Relaxed structures: P4/nmm ZrSiSe(001) on I-42m Cu2HgSiTe4(110)

8 cells of ZrSiSe(001) on 2 of Cu2HgSiTe4(110), with [010] along [1-11]; the film is strained by +2.5% and −4.4% in the plane and +1.6% along its normal. The learned potential PET-MAD placed the film on the substrate, for up to three pairs of terminations. DFT then relaxed up to 6 Å on each side of the interface, with the rest of the substrate held and the rest of the film rigid, and the same atoms of each slab alone.

The interface (24 Cu, 12 Hg, 32 Se, 44 Si, 48 Te and 32 Zr atoms), relaxed in r2SCAN+rVV10:
192
Lattice="7.3147 0 0 2.9304 13.9571 0 0 0 57.6" pbc="T T F"
Te 6.48 0.96 7.11
Te 4.288 7.938 7.11
Cu 4.273 0.499 7.961
Cu 2.081 7.477 7.961
Te 5.495 4.478 9.076
Te 3.303 11.456 9.076
Si 7.286 0.018 9.231
Si 5.094 6.997 9.231
Te 2.431 0.739 9.528
Te 7.554 7.718 9.528
Hg 3.092 3.498 9.893
Hg 8.215 10.477 9.893
Te 6.084 0.94 11.313
Te 3.892 7.918 11.313
Cu 6.084 3.532 11.405
Cu 3.892 10.51 11.405
Cu 1.551 6.949 11.59
Cu 6.673 13.927 11.59
Te 1.226 4.424 11.748
Te 6.348 11.402 11.748
Hg 0 0 13.699
Te 2.676 0.945 13.699
Si 2.561 3.489 13.699
Te 5.023 4.142 13.699
Hg 5.123 6.979 13.699
Te 7.798 7.924 13.699
Si 7.684 10.468 13.699
Te 2.83 11.121 13.699
Te 1.273 4.435 15.682
Te 6.396 11.413 15.682
Cu 3.657 0 15.863
Cu 6.219 3.489 15.863
Cu 1.465 6.979 15.863
Cu 4.027 10.468 15.863
Te 6.027 0.945 16.044
Te 3.835 7.924 16.044
Si 0 0 18.027
Te 2.461 0.653 18.027
Hg 2.561 3.489 18.027
Te 5.237 4.435 18.027
Si 5.123 6.979 18.027
Te 7.584 7.632 18.027
Hg 7.684 10.468 18.027
Te 3.045 11.413 18.027
Te 6.027 0.945 20.01
Te 3.835 7.924 20.01
Cu 3.657 0 20.192
Cu 6.219 3.489 20.192
Cu 1.465 6.979 20.192
Cu 4.027 10.468 20.192
Te 1.273 4.435 20.373
Te 6.396 11.413 20.373
Hg 0 0 22.356
Te 2.676 0.945 22.356
Si 2.561 3.489 22.356
Te 5.023 4.142 22.356
Hg 5.123 6.979 22.356
Te 7.798 7.924 22.356
Si 7.684 10.468 22.356
Te 2.83 11.121 22.356
Te 1.273 4.435 24.339
Te 6.396 11.413 24.339
Cu 3.657 0 24.52
Cu 6.219 3.489 24.52
Cu 1.465 6.979 24.52
Cu 4.027 10.468 24.52
Te 6.027 0.945 24.701
Te 3.835 7.924 24.701
Si 0 0 26.684
Te 2.461 0.653 26.684
Hg 2.561 3.489 26.684
Te 5.237 4.435 26.684
Si 5.123 6.979 26.684
Te 7.584 7.632 26.684
Hg 7.684 10.468 26.684
Te 3.045 11.413 26.684
Te 3.799 7.942 28.645
Te 6.005 0.942 28.68
Cu 4.124 10.488 28.845
Cu 6.166 3.507 28.894
Te 1.215 4.481 28.882
Cu 3.555 0.073 28.96
Cu 8.665 7.066 28.973
Te 6.501 11.444 29.001
Hg 5.552 6.92 30.565
Hg 3.375 13.793 30.551
Si 2.388 3.505 30.877
Te 4.896 4.203 31.025
Si 7.796 10.518 30.993
Te 3.03 11.064 31.103
Te 2.816 1.028 31.25
Te 7.97 7.983 31.3
Te 1.126 4.775 32.571
Te 6.773 11.889 32.774
Cu 4.593 10.661 33.021
Cu 6.207 3.788 33.132
Se 5.642 2.848 35.212
Se 5.452 6.331 35.189
Se 5.173 9.799 35.197
Se 8.916 9.806 35.206
Se 8.782 13.365 35.241
Se 2.015 2.814 35.266
Se 1.8 6.378 35.317
Se 5.059 13.339 35.254
Zr 7.008 11.579 36.289
Zr 0.26 1.113 36.403
Zr 3.892 1.098 36.387
Zr 3.708 4.605 36.379
Zr 7.378 4.596 36.363
Zr 3.508 8.082 36.413
Zr 7.187 8.077 36.373
Zr 3.32 11.576 36.362
Si 2.07 1.105 38.533
Si 5.721 1.109 38.526
Si 3.807 2.849 38.541
Si 7.459 2.856 38.545
Si 1.883 4.597 38.523
Si 5.541 4.597 38.52
Si 3.622 6.341 38.549
Si 7.272 6.344 38.536
Si 5.357 8.089 38.521
Si 9.002 8.091 38.532
Si 3.43 9.837 38.546
Si 7.085 9.838 38.517
Si 5.174 11.572 38.504
Si 8.822 11.577 38.509
Si 3.255 13.317 38.544
Si 6.916 13.308 38.523
Zr 1.971 2.853 40.7
Zr 5.628 2.853 40.7
Zr 1.789 6.342 40.7
Zr 5.447 6.342 40.7
Zr 5.265 9.831 40.7
Zr 8.922 9.831 40.7
Zr 5.083 13.32 40.7
Zr 8.741 13.32 40.7
Se 0.233 1.108 41.765
Se 3.89 1.108 41.765
Se 3.709 4.598 41.765
Se 7.366 4.598 41.765
Se 3.527 8.087 41.765
Se 7.184 8.087 41.765
Se 3.345 11.576 41.765
Se 7.003 11.576 41.765
Se 1.97 2.85 43.983
Se 5.627 2.85 43.983
Se 1.788 6.339 43.983
Se 5.445 6.339 43.983
Se 5.264 9.828 43.983
Se 8.921 9.828 43.983
Se 5.082 13.318 43.983
Se 8.739 13.318 43.983
Zr 0.232 1.105 45.049
Zr 3.89 1.105 45.049
Zr 3.708 4.595 45.049
Zr 7.365 4.595 45.049
Zr 3.526 8.084 45.049
Zr 7.184 8.084 45.049
Zr 3.344 11.573 45.049
Zr 7.002 11.573 45.049
Si 2.059 1.105 47.194
Si 5.716 1.105 47.194
Si 3.796 2.849 47.216
Si 7.454 2.849 47.216
Si 1.877 4.595 47.194
Si 5.534 4.595 47.194
Si 3.615 6.338 47.216
Si 7.272 6.338 47.216
Si 5.352 8.084 47.194
Si 9.01 8.084 47.194
Si 3.433 9.827 47.216
Si 7.09 9.827 47.216
Si 5.171 11.573 47.194
Si 8.828 11.573 47.194
Si 3.251 13.317 47.216
Si 6.909 13.317 47.216
Zr 1.969 2.851 49.355
Zr 5.627 2.851 49.355
Zr 1.788 6.34 49.355
Zr 5.445 6.34 49.355
Zr 5.263 9.829 49.355
Zr 8.921 9.829 49.355
Zr 5.082 13.318 49.355
Zr 8.739 13.318 49.355
Se 3.889 1.106 50.513
Se 7.546 1.106 50.513
Se 3.707 4.595 50.513
Se 7.364 4.595 50.513
Se 3.525 8.085 50.513
Se 7.182 8.085 50.513
Se 3.343 11.574 50.513
Se 7.001 11.574 50.513

The strained slab of P4/nmm ZrSiSe(001) alone (32 Se, 32 Si and 32 Zr atoms), relaxed in r2SCAN+rVV10:
96
Lattice="7.3147 0 0 2.9304 13.9571 0 0 0 28.8" pbc="T T F"
Se 1.97 2.858 6.751
Se 5.627 2.858 6.751
Se 1.788 6.348 6.751
Se 5.446 6.348 6.751
Se 5.264 9.837 6.751
Se 8.921 9.837 6.751
Se 5.082 13.326 6.751
Se 8.74 13.326 6.751
Zr 3.89 1.114 7.896
Zr 7.547 1.114 7.896
Zr 3.708 4.603 7.896
Zr 7.365 4.603 7.896
Zr 3.526 8.092 7.896
Zr 7.183 8.092 7.896
Zr 3.344 11.581 7.897
Zr 7.002 11.581 7.897
Si 2.061 1.113 10.05
Si 5.718 1.113 10.05
Si 3.799 2.858 10.064
Si 7.456 2.858 10.064
Si 1.879 4.602 10.05
Si 5.537 4.602 10.05
Si 3.617 6.347 10.064
Si 7.274 6.347 10.064
Si 5.355 8.091 10.05
Si 9.012 8.091 10.05
Si 3.435 9.836 10.064
Si 7.093 9.836 10.064
Si 5.173 11.581 10.05
Si 8.83 11.581 10.05
Si 3.254 13.326 10.064
Si 6.911 13.326 10.064
Zr 1.97 2.857 12.226
Zr 5.628 2.857 12.226
Zr 1.789 6.346 12.226
Zr 5.446 6.346 12.226
Zr 5.264 9.836 12.226
Zr 8.922 9.836 12.226
Zr 5.083 13.325 12.226
Zr 8.74 13.325 12.226
Se 3.89 1.113 13.29
Se 7.547 1.113 13.29
Se 3.708 4.602 13.29
Se 7.366 4.602 13.29
Se 3.526 8.091 13.29
Se 7.184 8.091 13.29
Se 3.345 11.581 13.29
Se 7.002 11.581 13.29
Se 1.969 2.854 15.509
Se 5.626 2.854 15.509
Se 1.787 6.344 15.509
Se 5.445 6.344 15.509
Se 5.263 9.833 15.509
Se 8.92 9.833 15.509
Se 5.081 13.322 15.509
Se 8.739 13.322 15.509
Zr 3.889 1.11 16.574
Zr 7.546 1.11 16.574
Zr 3.707 4.599 16.574
Zr 7.365 4.599 16.574
Zr 3.526 8.088 16.574
Zr 7.183 8.088 16.574
Zr 3.344 11.578 16.574
Zr 7.001 11.578 16.574
Si 2.058 1.11 18.72
Si 5.715 1.11 18.72
Si 3.796 2.853 18.742
Si 7.453 2.853 18.742
Si 1.876 4.599 18.72
Si 5.534 4.599 18.72
Si 3.614 6.343 18.742
Si 7.271 6.343 18.742
Si 5.352 8.088 18.72
Si 9.009 8.088 18.72
Si 3.432 9.832 18.742
Si 7.09 9.832 18.742
Si 5.17 11.578 18.72
Si 8.828 11.578 18.72
Si 3.251 13.321 18.742
Si 6.908 13.321 18.742
Zr 1.969 2.855 20.881
Zr 5.626 2.855 20.881
Zr 1.787 6.344 20.881
Zr 5.444 6.344 20.881
Zr 5.263 9.834 20.881
Zr 8.92 9.834 20.881
Zr 5.081 13.323 20.881
Zr 8.738 13.323 20.881
Se 3.888 1.111 22.038
Se 7.545 1.111 22.038
Se 3.706 4.6 22.038
Se 7.364 4.6 22.038
Se 3.525 8.089 22.038
Se 7.182 8.089 22.038
Se 3.343 11.578 22.038
Se 7 11.578 22.038
